Relaxed surfaces of ZnPS3 (C2/m)

Miller indices refer to the conventional cell with roughly a = 6.0 Å, b = 10.4 Å, c = 7.2 Å, beta = 106.0°. A slab's termination, or an adsorbate's site, needn't be the most stable one. Unless it was free, the lattice is the bulk crystal's, which may come from another functional.

A (001) slab (4 P, 12 S and 4 Zn atoms), relaxed in r2SCAN:
20
Lattice="5.9722 0 0 -2.9861 5.1736 0 0 0 23.8617" pbc="T T F"
S 1.965 0 6.969
S 4.986 1.703 6.97
S 2 3.47 6.97
P 5.97 0 7.474
Zn 2.984 1.727 8.566
Zn -0.002 3.447 8.566
P 0.002 0 9.667
S 4.005 0 10.167
S 0.986 1.705 10.167
S -2.001 3.468 10.167
S 5.961 0 13.695
S 3.009 1.705 13.695
S 0.023 3.468 13.695
P 3.992 0 14.194
Zn 1.01 1.727 15.296
Zn -1.976 3.447 15.296
P 3.996 0 16.388
S 2.03 0 16.892
S 4.98 1.703 16.892
S 1.994 3.47 16.892

A (11-2) slab (8 P, 24 S and 8 Zn atoms), relaxed in r2SCAN:
40
Lattice="5.9735 0 0 -0.9914 10.9424 0 0 0 28.0914" pbc="T T F"
S 4.482 7.68 6.828
S 1.278 9.474 7.367
Zn 2.495 7.587 7.892
P -0.45 8.816 8.155
S 1.28 6.034 9.048
S 4.45 10.289 9.083
P 0.102 7.468 9.841
S 2.891 1.106 10.062
S 4.314 6.834 10.567
Zn 3.314 8.971 10.721
S -0.097 2.335 11.123
S 1.066 8.659 11.24
Zn 1.026 0.084 11.266
P 3.906 2.014 11.533
S 2.962 3.653 12.307
S 4.122 9.951 12.722
P 3.985 0.638 13.254
S -0.028 5.019 13.392
Zn 0.98 2.671 13.478
S 2.047 0.255 13.654
S 2.913 6.422 14.437
Zn 3.981 4.006 14.613
S 4.989 1.657 14.699
P 0.975 6.038 14.837
S -0.153 7.668 15.37
S 1.998 3.024 15.784
P 1.055 4.662 16.558
Zn 3.934 6.593 16.826
S 2.903 8.96 16.852
S 5.057 4.341 16.968
Zn 0.655 8.648 17.37
S -0.345 10.785 17.525
S 2.07 5.57 18.029
P 3.867 10.151 18.251
S 3.68 0.642 19.044
S -0.481 7.33 19.009
P 4.419 8.803 19.936
Zn 1.474 10.032 20.2
S 2.691 8.145 20.725
S -0.513 9.939 21.263

A (011) slab (8 P, 24 S and 8 Zn atoms), relaxed in r2SCAN with the first 18 atoms held:
40
Lattice="5.9722 0 0 -1.9781 12.3407 0 0 0 26.9358" pbc="T T F"
P 1.005 7.405 11.138
Zn 3.994 9.452 11.116
S -0.991 11.782 11.507
S 0.021 5.703 11.648
S 1.995 10.303 12.469
S 3.007 4.224 12.609
Zn 3.994 6.554 13
P 1.011 8.601 12.978
S -0.958 8.874 13.398
S -0.012 2.794 13.538
Zn 1.008 5.114 13.936
P 3.991 3.067 13.958
S 1.995 7.444 14.327
S 3.007 1.365 14.467
S 4.981 5.965 15.288
S -1.957 12.227 15.428
Zn 1.008 2.216 15.819
P 3.998 4.263 15.798
S 4.668 0.717 7.108
S -0.3 11.46 7.754
P 3.779 11.879 8.331
Zn 2.907 1.012 8.664
S 2.822 10.164 8.938
S 1.162 2.31 9.613
S -0.021 8.546 9.79
P 0.063 0.714 10.173
Zn 0.919 10.819 10.307
S 2.961 7.131 10.7
S 4.133 1.078 10.762
S 2.041 4.537 16.236
S 0.869 10.59 16.174
Zn 4.083 0.849 16.629
P -1.033 10.954 16.763
S 5.023 3.122 17.146
S 3.84 9.358 17.323
S 2.18 1.504 17.998
Zn 2.095 10.656 18.272
P -0.754 12.129 18.604
S 5.303 0.208 19.182
S 0.334 10.951 19.828

A (111) slab (6 P, 18 S and 6 Zn atoms), relaxed in r2SCAN:
30
Lattice="5.9735 0 0 1.9992 9.625 0 0 0 25.8401" pbc="T T F"
S 1.371 0.253 6.969
S 6.384 8.399 7.787
Zn 3.153 0.754 8.394
P 2.258 8.924 8.361
S 4.826 2.259 9.128
S 3.24 7.4 9.345
P 5.915 0.784 9.96
S 1.847 1.253 10.506
S 5.985 6.08 10.571
Zn 4.857 8.503 10.765
S 6.959 9.422 11.503
Zn 2.016 7.097 11.603
S 3.046 4.807 11.754
P 5.002 5.187 12.103
S 6.042 3.603 12.868
S 3.928 8.247 12.972
P 4.967 6.663 13.737
S 6.923 7.043 14.086
Zn 1.98 4.753 14.237
S 3.011 2.428 14.337
Zn 5.112 3.346 15.075
S 6.123 0.972 15.334
S 3.985 5.769 15.269
P 2.055 1.441 15.88
S 6.729 4.449 16.496
S 5.143 9.59 16.712
Zn 4.817 1.471 17.446
P 1.738 2.926 17.479
S 3.585 3.451 18.053
S 0.626 1.971 18.871
